Relaxed structures from a DFT study of interstitial Au in SiO2 (P3221)

They can include metastable forms and reference structures, such as a clean host or a free molecule. Learned potentials proposed many of the starting structures, and made any amorphous part.

A periodic cell (AuO96Si48, net moment 1 μB), relaxed in HSE06:
145
Lattice="-12.2981 4.2602 0 -2.4596 -12.7805 0 7.3788 4.2602 10.8321" pbc="T T T"
Si -6.043 -10.55 0.031
Si -10.994 -1.967 0.007
Si -6.067 -2.045 0.047
Si -1.176 -2.04 0.018
Si -13.563 -6.19 0.115
O -12.02 -6.089 0.527
O -2.16 -6.027 0.613
O -12.002 2.484 0.622
O -7.027 2.45 0.648
O -4.588 -10.311 0.679
O -7.089 -5.994 0.743
O -4.62 -1.878 0.722
O -9.569 -1.677 0.69
O -9.554 -6.802 1.079
O -4.626 -6.746 1.149
O -12.014 -2.54 1.114
O -9.536 1.875 1.138
O -7.119 -2.482 1.181
O -2.15 -2.473 1.208
O -4.577 1.706 1.186
O -2.147 -10.821 1.402
Si -11.001 -6.543 1.715
Si -1.16 -6.524 1.783
Si -8.567 -2.229 1.824
Si -10.988 2.034 1.809
Si -6.035 1.956 1.818
Si -6.044 -6.504 1.87
Si -3.6 -2.294 1.893
Si -3.668 -10.671 1.954
O -11.52 -7.914 2.369
O -1.7 -7.893 2.426
O -9.097 -3.617 2.436
O -6.566 -7.899 2.487
O 0.819 -3.592 2.493
O -6.578 0.585 2.461
O -4.023 -3.665 2.607
O -1.661 0.702 2.583
O -10.964 -5.395 2.844
O -1.04 -5.367 2.892
O 1.346 -1.085 2.945
O -3.685 -9.501 3.042
O -5.913 -5.411 3.043
O -8.492 -1.123 2.992
O -3.536 -1.106 2.978
O -5.967 3.087 2.957
Si -7.517 -8.542 3.617
Si -2.668 -8.376 3.645
Si -10.049 -4.275 3.556
Si -0.13 -4.27 3.623
Si -7.538 0.005 3.62
Si -9.979 4.297 3.567
Si -2.617 0.006 3.685
Si -4.98 -4.301 3.755
O -8.508 -7.424 4.217
O -3.51 -7.173 4.228
O -10.986 -3.157 4.23
O -8.449 1.18 4.233
O 1.425 1.206 4.196
O -1.087 -3.163 4.3
O -5.965 -3.13 4.298
O -3.578 1.114 4.34
O -1.731 -9.109 4.745
O -9.139 -4.934 4.711
O -9.035 3.678 4.717
O 0.798 -4.921 4.771
O -1.698 -0.667 4.824
O -6.637 -0.625 4.792
O -4.17 3.619 4.808
O -4.119 -4.846 4.992
Si -8.615 -6.303 5.367
Si 1.321 -6.307 5.404
Si -6.066 -1.987 5.424
Si -8.521 2.307 5.383
Si 1.294 2.313 5.361
Si -1.193 -2.055 5.466
Si -3.633 2.259 5.475
Si -3.518 -6.244 5.658
O -1.837 -6.345 5.763
O -9.467 -1.822 5.948
O -4.619 -1.654 6.039
O -7.072 2.536 6.045
O 2.729 2.573 6.049
O -7.191 -6.038 6.05
O 0.255 -1.82 6.12
O -2.177 2.479 6.109
O -4.811 -7.149 6.263
O 2.77 -2.43 6.542
O 0.31 1.735 6.496
O -7.157 5.975 6.524
O -7.037 -2.482 6.625
O -2.227 -2.534 6.619
O -4.638 1.784 6.645
O 0.474 -6.794 6.679
Si -6.118 -6.71 7.046
Si -1.067 -6.543 7.168
Si -8.532 -2.253 7.176
Si 1.329 -2.26 7.233
Si -3.662 -2.132 7.238
Si -6.116 2.002 7.23
Si -1.103 1.995 7.206
Si 3.713 2.015 7.193
O -3.325 -5.603 7.32
O -6.663 0.605 7.819
O -4.287 4.815 7.827
O -1.571 -7.881 7.928
O 0.943 -3.665 7.904
O -9.009 -3.639 7.87
O -1.557 0.615 7.887
O 3.17 0.655 7.851
O -4.387 -3.331 8.041
O -5.79 -5.535 8.172
O -0.949 -5.383 8.306
O 3.772 -5.397 8.347
O -3.532 -0.985 8.343
Si -4.27 -4.909 8.351
O 1.37 -1.146 8.395
O -6.099 3.061 8.448
O -0.968 3.098 8.366
O 3.857 3.114 8.37
Si 2.32 -8.528 9.006
Si -0.046 -4.278 9.018
Si -7.592 0.008 8.987
Si 2.294 -0.001 9.033
Si -2.531 0.054 9.034
Si -5.152 4.219 9.04
Si -0.041 4.221 9.041
Au -6.603 -3.738 9.568
O 1.422 -7.406 9.703
O -0.961 -3.109 9.654
O 3.794 -3.124 9.664
O 1.346 1.095 9.722
O -3.443 1.214 9.663
O -6.073 5.367 9.695
O -1.051 5.246 9.761
O -3.934 -5.014 9.938
O -6.636 -0.622 10.142
O 5.772 3.621 10.14
O 0.82 -4.914 10.223
O -1.644 -0.632 10.189
O 3.266 -0.613 10.164
O 0.899 3.608 10.2
O -4.179 3.658 10.196
Si -1.106 -2.009 10.825
Si 3.756 -1.996 10.824
Si -1.085 6.457 10.813

A periodic cell (AuO96Si48, charge -1), relaxed in HSE06:
145
Lattice="-12.2981 4.2602 0 -2.4596 -12.7805 0 7.3788 4.2602 10.8321" pbc="T T T"
Si -3.585 -6.272 0.013
Si -1.209 -2.137 0.022
Si -6.018 -1.971 0.032
Si -6.212 -10.618 0.105
O -9.563 -9.981 0.499
O -11.943 -6.034 0.574
O -7.077 -5.994 0.618
O -9.5 -1.809 0.585
O -2.147 -6.037 0.692
O -4.553 -1.741 0.681
O -12.108 2.45 0.724
O -4.767 -10.413 0.785
O -2.157 -10.793 1.05
O -9.516 -6.778 1.13
O -4.631 -6.767 1.139
O -2.202 -2.812 1.099
O -11.966 -2.517 1.132
O -9.606 1.923 1.062
O -7.049 -2.482 1.151
O -4.843 1.69 1.18
Si -6.333 2.062 1.734
Si -3.562 -10.706 1.8
Si -10.973 -6.528 1.765
Si -6.088 -6.509 1.785
Si -1.097 -6.518 1.816
Si -3.55 -2.303 1.816
Si -8.512 -2.243 1.797
Si -11 2.032 1.818
O -7.327 0.89 2.121
O -11.524 -7.884 2.434
O -6.645 -7.882 2.413
O -9.019 -3.667 2.387
O -1.608 -7.885 2.489
O -11.404 0.627 2.497
O -1.286 0.641 2.497
O -4.214 -3.531 2.588
O -3.544 -9.567 2.939
O -10.904 -5.399 2.912
O -6.003 -5.398 2.947
O -3.091 -1.147 2.872
O -6.092 3.134 2.93
O -0.977 -5.402 2.968
O -8.53 -1.157 2.951
O 1.355 -1.104 2.974
Au -5.256 -0.325 3.438
Si -7.567 -8.555 3.557
Si -2.587 -8.471 3.625
Si -9.945 -4.272 3.554
Si -0.031 -4.287 3.641
Si -7.511 -0.027 3.622
Si -2.228 0.008 3.614
Si -9.985 4.28 3.611
Si -5.172 -4.228 3.68
O -10.873 -3.141 4.219
O -3.163 1.158 4.244
O 1.381 1.179 4.241
O -8.485 -7.437 4.266
O -3.512 -7.318 4.256
O -0.991 -3.172 4.294
O -8.475 1.163 4.282
O -6.19 -3.206 4.365
O -9.037 -4.922 4.717
O -4.112 3.574 4.651
O -1.695 -9.125 4.796
O -4.195 -4.854 4.803
O 0.873 -4.927 4.811
O -1.385 -0.632 4.804
O -9.082 3.666 4.789
O -7.356 -0.856 5.166
Si -8.544 -6.292 5.392
Si 1.325 -6.346 5.433
Si -3.628 -6.215 5.428
Si -8.517 2.274 5.405
Si -3.535 2.262 5.369
Si 1.294 2.271 5.421
Si -1.105 -2.072 5.462
Si -6.339 -2.04 5.501
O -7.079 -6.08 6.013
O -7.053 2.593 6.017
O -2.187 -5.952 6.086
O -4.843 -1.697 6.081
O 2.743 2.494 6.077
O -9.61 -1.954 6.24
O 0.279 -1.922 6.242
O -2.175 2.627 6.151
O -2.316 -2.465 6.436
O -4.61 1.703 6.434
O 0.216 -6.867 6.482
O -4.615 -6.745 6.585
O 2.823 -2.436 6.637
O 0.277 1.772 6.569
O -7.088 6.049 6.576
O -7.095 -2.771 6.763
Si -3.748 -2.215 7.131
Si -6.043 2.005 7.118
Si -6.084 -6.518 7.197
Si -1.171 -6.522 7.2
Si 3.753 1.989 7.227
Si 1.389 -2.308 7.333
Si -1.156 2.036 7.255
Si -8.53 -2.365 7.356
O -4.219 -3.616 7.764
O -1.693 0.633 7.832
O -6.622 0.653 7.758
O -4.08 4.865 7.847
O -1.72 -7.88 7.86
O 3.26 0.594 7.86
O 0.978 -3.705 8.017
O 3.241 -7.948 8.106
O -6.088 -5.379 8.335
O -0.996 -5.401 8.341
O -3.572 -1.132 8.317
O -5.903 3.077 8.319
O 3.885 -5.418 8.431
O 3.785 3.082 8.409
O 1.407 -1.151 8.462
O -1.041 3.096 8.461
Si -5.147 -4.217 8.93
Si -7.478 0.033 8.965
Si -2.626 -0.015 8.979
Si -5.014 4.23 8.991
Si -0.084 -4.302 9.074
Si 2.356 0.001 9.059
Si -0.123 4.273 9.07
Si 2.225 -8.594 9.154
O -6.044 -3.072 9.62
O -1.03 -3.127 9.636
O -3.552 1.126 9.633
O -5.962 5.372 9.611
O 3.89 -3.117 9.675
O 1.456 1.161 9.707
O -1.054 5.411 9.709
O 1.262 -7.467 9.772
O -4.184 -4.834 10.047
O -1.694 -0.657 10.127
O -6.43 -0.513 10.067
O 3.311 -0.616 10.206
O -4.106 3.624 10.175
O 0.871 3.662 10.181
O 0.745 -4.948 10.288
O 5.537 3.509 10.342
Si -6.017 -1.912 10.736
Si -1.143 -2.012 10.795
Si -3.581 2.236 10.803
Si -1.171 6.625 10.771
